Relaxed structures: Cd0.125Mg0.875S0.625Se0.375/InP on InP(110)

Each layer is strained to the substrate's lattice, and an alloy is one quasirandom cell.

Bulk Cd0.125Mg0.875S0.625Se0.375, strained in its (110) plane (2 Cd, 14 Mg, 10 S and 6 Se atoms), relaxed in r2SCAN+rVV10:
32
Lattice="8.3226 0 0 0 11.77 0 0 0 8.0461" pbc="T T T"
Mg 0.001 5.786 0.928
Mg 0.064 0.037 0.993
Mg 4.099 0.036 1.007
S 2.024 4.349 0.99
S 6.303 4.339 0.985
Cd 4.167 5.76 0.954
S 2.076 10.367 0.952
Se 6.247 10.364 0.994
Mg 6.248 2.835 2.934
Mg 2.041 8.932 2.934
S 0.029 1.504 2.99
S 4.133 1.524 2.997
Mg 2.075 2.942 3.016
Se 0.029 7.325 2.995
Se 4.13 7.436 2.992
Mg 6.275 8.829 3.04
Mg 0.003 0.134 5.048
Mg 4.159 0.125 5.048
Se 6.296 4.337 5.027
Se 2.075 10.378 5.049
S 2.014 4.334 5.056
Cd 4.098 5.815 5.07
Mg 0.065 5.855 5.105
Se 6.249 10.379 5.072
S 0.019 1.518 7.073
S 4.141 1.526 7.076
Mg 6.244 2.838 7.1
Mg 2.077 2.897 7.057
S 0.02 7.346 7.061
S 4.145 7.422 7.055
Mg 6.249 8.727 7.054
Mg 2.076 8.784 7.083

A superlattice of the two layers (4 Cd, 32 In, 28 Mg, 32 P, 20 S and 12 Se atoms), relaxed in r2SCAN:
128
Lattice="8.3226 0 0 0 11.77 0 0 0 32.7374" pbc="T T T"
Cd 4.162 5.793 0.889
S 2.033 4.315 1.044
S 6.289 4.313 1.024
Mg 0.001 5.737 0.993
S 2.075 10.325 1.011
Se 6.244 10.347 1.033
Mg 0.073 0.016 1.051
Mg 4.085 0.013 1.066
S 0.022 1.455 3.046
Mg 6.246 2.783 2.956
Mg 2.071 2.863 3.042
Se 0.026 7.275 3.05
Se 4.141 7.367 3.024
Mg 2.057 8.835 2.969
Mg 6.268 8.761 3.044
S 4.135 1.472 3.055
Se 6.306 4.278 5.046
Mg 4.157 0.048 5.07
Mg 0.004 0.051 5.065
S 2.019 4.273 5.066
Mg 0.075 5.785 5.129
Cd 4.107 5.756 5.105
Se 2.075 10.307 5.062
Se 6.248 10.311 5.07
S 0.022 1.445 7.082
S 4.138 1.464 7.083
Mg 2.071 2.837 7.056
Mg 6.25 2.768 7.106
S 0.023 7.278 7.086
S 4.145 7.376 7.085
Mg 2.065 8.729 7.105
Mg 6.262 8.665 7.054
S 2.02 4.284 9.035
S 6.306 4.277 9.03
Mg 0.002 5.72 9.002
Cd 4.166 5.701 9.023
S 2.075 10.303 9.014
Se 6.247 10.312 9.029
Mg 0.07 11.746 9.05
Mg 4.09 11.746 9.049
S 0.022 1.441 11.037
S 4.136 1.466 11.028
Mg 6.252 2.781 10.973
Mg 2.066 2.859 11.04
Mg 2.054 8.849 10.981
Se 0.025 7.273 11.051
Se 4.142 7.369 11.075
Mg 6.273 8.783 11.066
Mg 4.16 0.049 13.052
Mg 0.001 0.051 13.07
S 2.018 4.266 13.06
Se 6.305 4.273 13.052
Mg 0.071 5.772 13.135
Se 2.077 10.319 13.065
Se 6.245 10.321 13.098
Cd 4.107 5.74 13.156
S 0.009 1.47 15.088
S 4.148 1.475 15.07
Mg 6.242 2.813 15.146
Mg 2.076 2.863 15.077
S 0.012 7.321 15.062
S 4.154 7.372 15.143
Mg 2.072 8.734 15.098
Mg 6.255 8.716 15.107
P 2.084 4.428 17.049
P 6.239 4.431 17.069
P 2.077 10.302 17.062
P 6.245 10.304 17.059
In 0.003 5.857 17.207
In 4.159 5.862 17.231
In 0.002 11.737 17.2
In 4.158 11.734 17.187
P 4.162 1.546 19.183
P 8.321 1.55 19.19
In 2.081 3.029 19.173
In 6.241 3.033 19.189
P 4.161 7.442 19.214
P 8.321 7.439 19.196
In 2.08 8.92 19.192
In 6.242 8.924 19.189
In 0 0.079 21.278
In 4.16 0.079 21.276
P 2.08 4.481 21.275
P 6.241 4.484 21.288
In 0 5.959 21.278
In 4.16 5.958 21.287
P 2.079 10.374 21.287
P 6.242 10.375 21.285
P 0 1.545 23.363
P 4.16 1.544 23.364
In 2.08 3.017 23.362
In 6.242 3.015 23.37
P 0 7.427 23.364
P 4.16 7.431 23.363
In 2.079 8.903 23.369
In 6.242 8.901 23.363
In 0 0.077 25.448
In 0 5.956 25.449
In 4.16 5.955 25.438
P 6.242 10.376 25.442
In 4.16 0.077 25.452
P 2.08 4.482 25.45
P 6.241 4.484 25.455
P 2.079 10.374 25.453
P 4.161 1.537 27.545
P 8.321 1.541 27.534
In 2.08 3.012 27.535
In 6.241 3.017 27.541
P 4.161 7.432 27.51
P 8.321 7.429 27.53
In 2.079 8.902 27.534
In 6.242 8.906 27.52
In 0 0.086 29.631
P 2.077 4.497 29.615
P 6.243 4.495 29.625
In 0.001 5.981 29.63
In 4.158 5.967 29.589
P 2.078 10.376 29.62
P 6.243 10.376 29.603
In 4.16 0.087 29.651
In 2.075 2.921 31.607
In 6.246 2.904 31.609
In 2.056 8.819 31.624
In 6.264 8.797 31.588
P 0.007 1.481 31.749
P 4.155 7.4 31.681
P 4.153 1.492 31.769
P 0.003 7.344 31.776
